Relaxed structures from a DFT study of the aqueous equilibrium [Cd(NH2OH)(H2O)5]²⁺ ⇌ [Cd(NH2OH)(OH)(H2O)4]⁺ + H⁺; ligand, in any protonation state: hydroxylamine

They can include metastable forms and fragments. Learned potentials proposed many of the starting structures.

A dissolved species (1 Cd, 13 H, 1 N and 6 O atoms, charge +2, singlet), relaxed in B3LYP-D4 in a continuum of water:
21
pbc="F F F"
Cd 0.191 -0.253 -0.016
N -0.523 1.836 -0.786
O -1.233 2.493 0.25
H 0.281 2.417 -1.05
H -1.137 1.764 -1.605
O 2.405 0.5 0.286
O 0.84 -2.322 0.845
O -1.954 -1.239 -0.136
O 0.822 -1.024 -2.14
O -0.32 0.599 2.137
H -1.451 3.392 -0.056
H 3.056 -0.073 -0.15
H 2.668 0.517 1.221
H 1.63 -2.263 1.408
H 0.157 -2.723 1.408
H -2.659 -0.573 -0.187
H -2.068 -1.787 -0.929
H 0.211 -0.748 -2.843
H 0.84 -1.994 -2.189
H -0.787 1.431 1.931
H -0.969 0.049 2.603

A dissolved species (1 Cd, 15 H, 1 N and 7 O atoms, charge +2, singlet), relaxed in B3LYP-D4 in a continuum of water:
24
pbc="F F F"
Cd 0.257 -0.37 -0.051
N 0.21 1.703 1.045
O -1.037 2.326 0.782
H 0.959 2.324 0.719
H 0.312 1.597 2.061
O 2.491 -0.699 0.796
O 1.67 0.017 -1.955
O -2.13 -0.344 0.697
O -0.225 -2.284 -1.285
O 0.035 -1.833 1.844
O -0.949 1.052 -1.778
H -2.728 -0.604 -0.021
H -1.741 0.614 -2.126
H 3.113 -0.004 0.527
H -0.247 -2.112 -2.241
H 1.155 0.68 -2.445
H 0.442 -2.705 1.718
H -0.916 -2.003 1.935
H -1.287 1.761 -1.2
H 2.515 -0.696 1.766
H -2.281 0.612 0.812
H 2.519 0.443 -1.758
H -1.093 -2.666 -1.074
H -1.048 3.191 1.23

A dissolved species (1 Cd, 11 H, 1 N and 5 O atoms, charge +2, singlet), relaxed in B3LYP-D4 in a continuum of water:
18
pbc="F F F"
Cd -0.262 -0.144 -0.104
N 1.37 1.461 -0.039
O 2.278 1.168 1.006
H 0.972 2.394 0.121
H 1.886 1.49 -0.927
O -1.543 0.809 -1.797
O 0.898 -1.239 1.61
O 0.088 -1.932 -1.485
O -2.19 -0.244 1.108
H 2.977 1.847 0.994
H -1.927 1.665 -1.547
H -1.033 0.985 -2.605
H 0.364 -1.36 2.413
H 1.61 -0.621 1.861
H -0.661 -2.113 -2.077
H 0.244 -2.762 -1.005
H -2.127 -0.832 1.88
H -2.946 -0.573 0.594

A dissolved species (1 Cd, 13 H, 1 N and 6 O atoms, charge +2, singlet), relaxed in B3LYP-D4 in a continuum of water:
21
pbc="F F F"
Cd 0.177 -0.245 0.052
N -0.464 1.868 -0.72
O -1.219 2.514 0.291
H 0.361 2.442 -0.929
H -1.036 1.821 -1.571
O 2.378 0.504 0.46
O 0.798 -2.29 0.983
O -1.981 -1.188 -0.115
O 0.854 -0.989 -2.07
O -0.375 0.59 2.199
H -1.416 3.419 -0.01
H 3.038 0.048 -0.088
H 2.659 0.345 1.377
H 0.162 -2.998 0.787
H 1.65 -2.614 0.645
H -2.676 -0.518 -0.007
H -2.147 -1.584 -0.986
H 0.303 -0.638 -2.789
H 0.801 -1.955 -2.16
H -0.833 1.428 1.997
H -1.033 0.042 2.656

A dissolved species (1 Cd, 11 H, 1 N and 5 O atoms, charge +2, singlet), relaxed in B3LYP-D4 in a continuum of water:
18
pbc="F F F"
Cd -0.293 -0.105 -0.196
N 1.585 -0.32 1.068
O 2.163 0.952 1.293
H 1.367 -0.75 1.975
H 2.274 -0.92 0.599
O 0.327 -0.996 -2.244
O -0.254 1.962 -1.22
O -1.689 -1.934 -0.127
O -1.938 0.87 1.109
H 0.925 -0.415 -2.743
H -1.65 1.696 1.531
H -1.233 -2.772 -0.312
H -0.315 2.7 -0.591
H -2.232 0.3 1.839
H 2.956 0.816 1.844
H -0.432 -1.145 -2.833
H 0.558 2.123 -1.728
H -2.119 -2.061 0.735

A dissolved species (1 Cd, 15 H, 1 N and 7 O atoms, charge +2, singlet), relaxed in B3LYP-D4 in a continuum of water:
24
pbc="F F F"
Cd 0.242 -0.079 0.265
N -0.422 -0.697 -1.891
O -1.561 0.08 -2.224
H -0.682 -1.688 -1.939
H 0.304 -0.527 -2.596
O -0.527 -2.293 0.948
O -2.187 0.171 0.654
O 0.333 0.962 2.341
O -0.467 2.196 -0.637
O 2.143 1.118 -0.663
O 2.212 -1.214 1.02
H -1.848 -0.169 -3.121
H -0.956 -2.274 1.819
H 0.197 -2.932 1.043
H -2.58 -0.611 1.074
H -2.545 0.173 -0.251
H 1.236 1.222 2.587
H -0.183 1.785 2.364
H -1.041 2.657 -0.006
H -1.064 1.899 -1.348
H 1.724 1.852 -1.142
H 2.64 0.623 -1.334
H 2.945 -0.594 1.162
H 2.089 -1.661 1.873

A dissolved species with 12 outer waters (1 Cd, 37 H, 1 N and 18 O atoms, charge +2, singlet), relaxed in B3LYP-D4 in a continuum of water:
57
pbc="F F F"
Cd 0.483 0.257 -0.432
N 0.069 2.089 -1.853
O -0.508 3.286 -1.332
H 0.906 2.36 -2.382
H -0.606 1.768 -2.554
O 2.596 0.98 0.103
O 0.938 -1.809 0.592
O -1.737 -0.611 -0.901
O 1.09 -0.647 -2.556
O -0.728 1.107 1.424
H 0.134 3.607 -0.63
H 3.273 0.347 -0.248
H 2.726 1.015 1.089
H 1.29 -1.672 1.507
H 0.063 -2.256 0.726
H -2.299 0.177 -0.76
H -1.748 -0.779 -1.873
H 0.251 -0.798 -3.042
H 1.507 -1.522 -2.397
H -1.564 1.423 1.019
H -0.976 0.374 2.047
O 1.261 4.198 0.407
H 2.137 3.87 0.152
H 1.1 3.821 1.307
O 2.796 1.117 2.797
H 2.355 0.274 3.047
H 2.112 1.808 2.94
O 4.382 -0.814 -0.916
H 4.77 -0.492 -1.744
H 3.803 -1.569 -1.177
O -2.993 1.592 -3.301
H -3.006 1.743 -2.332
H -2.72 2.44 -3.683
O 0.713 2.958 2.766
H 0.244 3.391 3.495
H 0.076 2.316 2.362
O -1.499 -0.671 -3.62
H -1.949 -1.294 -4.211
H -2.018 0.172 -3.657
O -1.22 -0.978 3.069
H -1.497 -1.665 2.41
H -1.911 -0.944 3.746
O 1.488 -1.288 3.217
H 0.516 -1.204 3.37
H 1.8 -1.976 3.824
O -2.728 1.999 -0.412
H -3.484 2.507 -0.081
H -2.029 2.656 -0.649
O 2.478 -2.738 -1.435
H 2.583 -3.696 -1.532
H 1.939 -2.59 -0.619
O -1.622 -2.599 0.957
H -2.07 -3.463 0.795
H -1.879 -1.984 0.232
O -2.818 -5.051 0.61
H -3.779 -5.008 0.481
H -2.49 -5.534 -0.165

A dissolved species with 12 outer waters (1 Cd, 39 H, 1 N and 19 O atoms, charge +2, singlet), relaxed in B3LYP-D4 in a continuum of water:
60
pbc="F F F"
Cd 0.261 -0.369 0.025
N 0.136 1.585 1.254
O -1.127 2.249 1.204
H 0.854 2.272 0.986
H 0.316 1.334 2.229
O 2.473 -0.243 1.453
O 2.104 -0.828 -1.358
O -2.301 -0.073 0.286
O -0.44 -2.4 -0.874
O -0.171 -1.612 2.085
O -0.36 0.999 -1.954
H -2.632 -0.003 -0.636
H -1.291 0.753 -2.166
H 3.068 0.31 0.904
H -0.759 -2.325 -1.81
H 1.83 -0.777 -2.301
H 0.602 -2.224 2.154
H -0.963 -2.166 1.901
H -0.385 1.962 -1.746
H 2.426 0.184 2.343
H -2.208 0.843 0.624
H 2.732 -0.08 -1.225
H -1.21 -2.701 -0.351
H -1.353 2.48 2.155
O 2.075 3.495 -0.173
H 1.23 3.704 -0.634
H 2.447 4.346 0.1
O -0.417 0.01 4.259
H -0.395 -0.629 3.5
H -0.681 -0.506 5.037
O -1.262 -2.045 -3.435
H -1.452 -2.808 -4.032
H -0.485 -1.568 -3.804
O -1.806 -4.185 -5.078
H -2.673 -4.121 -5.51
H -1.833 -5.029 -4.601
O 2.222 0.785 3.987
H 1.289 0.551 4.205
H 2.26 1.752 4.044
O -2.476 -2.662 1.055
H -2.709 -1.721 0.89
H -3.275 -3.102 1.381
O 0.93 -0.422 -3.844
H 0.492 0.296 -3.323
H 1.324 0 -4.622
O 2.224 -2.9 1.946
H 2.532 -1.983 1.743
H 2.683 -3.151 2.761
O 3.634 1.29 -0.54
H 4.541 1.523 -0.786
H 3.129 2.139 -0.487
O -0.505 3.621 -1.127
H -1.042 4.3 -1.563
H -0.96 3.4 -0.286
O -1.6 2.453 3.784
H -1.079 3.115 4.263
H -1.211 1.58 4.038
O -2.837 -0.103 -2.42
H -3.502 0.27 -3.017
H -2.414 -0.863 -2.895

A dissolved species (1 Cd, 12 H, 1 N and 6 O atoms, charge +1, singlet), relaxed in B3LYP-D4 in a continuum of water:
20
pbc="F F F"
Cd 0.011 0.016 0.117
N -0.9 -1.231 -1.697
O -0.924 -2.588 -1.271
H -1.859 -0.974 -1.951
H -0.347 -1.193 -2.559
O 2.216 -0.041 -0.856
O 0.152 -2.016 0.988
O -2.155 0.607 0.975
O -0.183 2.066 -1.06
O 0.888 1.362 1.875
H -0.531 -2.528 -0.328
H 2.785 0.673 -0.527
H 2.681 -0.859 -0.616
H -0.457 -2.077 1.739
H -2.121 1.379 1.563
H -2.516 -0.108 1.523
H -0.027 2.831 -0.482
H 0.491 2.138 -1.756
H 1.767 1.706 1.647
H 1.029 0.834 2.678

A dissolved species (1 Cd, 10 H, 1 N and 5 O atoms, charge +1, singlet), relaxed in B3LYP-D4 in a continuum of water:
17
pbc="F F F"
Cd -0.09 0.126 -0.238
N 0.403 -1.72 1.122
O 0.901 -2.735 0.262
H 1.12 -1.538 1.831
H -0.409 -2.106 1.615
O -0.771 1.486 1.553
O 1.216 1.985 -0.746
O -2.286 0.461 -0.928
O 0.556 -1.258 -1.813
H -0.036 1.719 2.143
H -1.421 1.046 2.125
H 1.951 1.772 -1.344
H 1.631 2.388 0.035
H -2.557 1.394 -0.897
H -2.434 0.182 -1.847
H 0.859 -2.287 -0.654
H 1.367 -0.917 -2.218

A dissolved species (1 Cd, 12 H, 1 N and 6 O atoms, charge +1, singlet), relaxed in B3LYP-D4 in a continuum of water:
20
pbc="F F F"
Cd -0.166 -0.142 -0.256
N -0.157 -1.112 1.823
O 0.467 -0.135 2.656
H -1.087 -1.324 2.2
H 0.377 -1.986 1.881
O -0.826 1.643 1.282
O 0.547 -1.809 -1.751
O -2.354 -0.428 -1.063
O 0.216 1.365 -1.992
O 2.015 0.486 0.676
H -0.318 2.454 1.128
H -0.321 1.135 2.002
H 1.119 -2.469 -1.326
H 1.081 -1.442 -2.475
H -2.903 0.362 -0.926
H -2.378 -0.588 -2.021
H 0.946 1.973 -1.792
H -0.552 1.937 -2.153
H 1.613 0.281 1.589
H 2.68 -0.201 0.517

A dissolved species (1 Cd, 12 H, 1 N and 6 O atoms, charge +1, singlet), relaxed in B3LYP-D4 in a continuum of water:
20
pbc="F F F"
Cd 0.093 -0.202 -0.172
N -1.644 1.426 -0.279
O -2.628 0.892 -1.156
H -2.105 1.616 0.616
H -1.355 2.332 -0.661
O -0.749 -1.318 1.79
O 1.894 -1.738 0.008
O -1.228 -1.205 -1.637
O 1.378 0.883 -1.886
O 1.363 1.165 1.305
H -2.215 -0.003 -1.43
H -1.711 -1.439 1.731
H -0.616 -0.781 2.588
H 2.76 -1.3 -0.036
H 1.887 -2.193 0.867
H -1.577 -2.02 -1.248
H 2.246 1.179 -1.564
H 1.577 0.279 -2.62
H 0.808 1.787 1.803
H 1.822 0.641 1.981

A dissolved species with 12 outer waters (1 Cd, 36 H, 1 N and 18 O atoms, charge +1, singlet), relaxed in B3LYP-D4 in a continuum of water:
56
pbc="F F F"
Cd -0.141 -0.19 -0.105
N -1.721 1.586 -0.282
O -2.543 1.277 -1.405
H -2.341 1.682 0.528
H -1.312 2.507 -0.46
O -1.379 -1.089 1.685
O 1.433 -1.952 0.079
O -1.443 -0.924 -1.818
O 1.345 0.653 -1.821
O 1.337 1.006 1.314
H -2.197 0.324 -1.686
H -1.36 -2.082 1.664
H -2.332 -0.808 1.719
H 2.289 -1.498 -0.097
H 1.496 -2.274 1.014
H -1.957 -1.7 -1.552
H 2.236 0.416 -1.476
H 1.158 0.064 -2.597
H 1.143 1.978 1.238
H 1.117 0.723 2.23
O 0.744 3.598 0.825
H 0.736 3.59 -0.169
H 1.414 4.252 1.073
O 0.407 -1.103 -3.649
H -0.383 -1.109 -3.018
H 0.074 -0.737 -4.482
O -1.001 -3.771 1.669
H -0.138 -3.634 2.112
H -0.76 -3.952 0.731
O 3.417 -0.082 -0.207
H 4.383 0.081 -0.098
H 2.947 0.416 0.494
O 1.445 -2.79 2.675
H 1.22 -1.961 3.162
H 2.242 -3.149 3.093
O 6.139 0.318 -0.022
H 6.387 1.242 -0.18
H 6.522 0.109 0.845
O -3.96 -0.34 1.884
H -4.376 0.068 1.083
H -4.065 0.318 2.588
O -5.023 0.705 -0.41
H -4.186 0.986 -0.854
H -5.531 1.52 -0.282
O -0.121 -3.984 -0.978
H 0.386 -4.784 -1.18
H 0.552 -3.296 -0.776
O -1.733 3.221 -3.183
H -2.324 3.985 -3.092
H -2.14 2.515 -2.627
O 0.744 3.348 -1.883
H -0.132 3.392 -2.331
H 0.993 2.395 -1.93
O 0.468 -0.371 3.526
H -0.349 -0.583 3.005
H 0.172 -0.112 4.411

A dissolved species with 12 outer waters (1 Cd, 38 H, 1 N and 19 O atoms, charge +1, singlet), relaxed in B3LYP-D4 in a continuum of water:
59
pbc="F F F"
Cd 0.299 -0.544 -0.174
N -1.424 0.966 0.556
O -2.592 0.636 -0.19
H -1.662 0.854 1.545
H -1.243 1.96 0.396
O -0.457 -1.968 1.59
O 2.134 -0.378 1.307
O -1.369 -0.987 -1.646
O 1.274 1.309 -1.261
O 1.028 1.7 2.735
H -2.227 -0.069 -0.872
H -1.293 -2.448 1.345
H -0.697 -1.341 2.32
H 3.026 -0.164 0.924
H 2.232 -1.229 1.789
H -1.702 -1.888 -1.53
H 1.36 2.069 -0.634
H 2.163 1.067 -1.602
H 0.87 2.353 2.02
H 1.513 0.973 2.278
O 1.699 -1.982 -1.467
H 2.186 -2.682 -0.943
H 1.168 -2.456 -2.125
O -0.373 2.451 -3.173
H -0.984 1.731 -3.461
H 0.26 2 -2.57
O 1.931 -2.931 2.342
H 1.998 -3.277 3.245
H 0.97 -2.766 2.167
O -1.979 0.299 -3.855
H -1.613 -0.165 -4.622
H -1.739 -0.269 -3.058
O 3.463 -0.026 -2.228
H 3.827 -0.045 -3.126
H 2.895 -0.827 -2.13
O -4.294 -0.942 1.276
H -5.163 -0.932 0.847
H -3.741 -0.312 0.751
O -1.172 4.091 -1.096
H -2.088 3.819 -0.858
H -0.957 3.541 -1.889
O 0.934 3.394 0.468
H 0.143 3.731 -0.034
H 1.546 4.142 0.531
O -0.979 -0.026 3.437
H -0.98 -0.208 4.388
H -0.272 0.654 3.289
O -2.759 -3.164 0.866
H -3.4 -2.423 1.017
H -3.046 -3.874 1.459
O 4.532 0.265 0.252
H 5.216 -0.393 0.448
H 4.32 0.144 -0.704
O -3.748 3.076 -0.674
H -3.444 2.148 -0.539
H -4.208 3.311 0.146
O 3.061 -3.734 0.01
H 2.689 -3.573 0.911
H 2.866 -4.662 -0.189
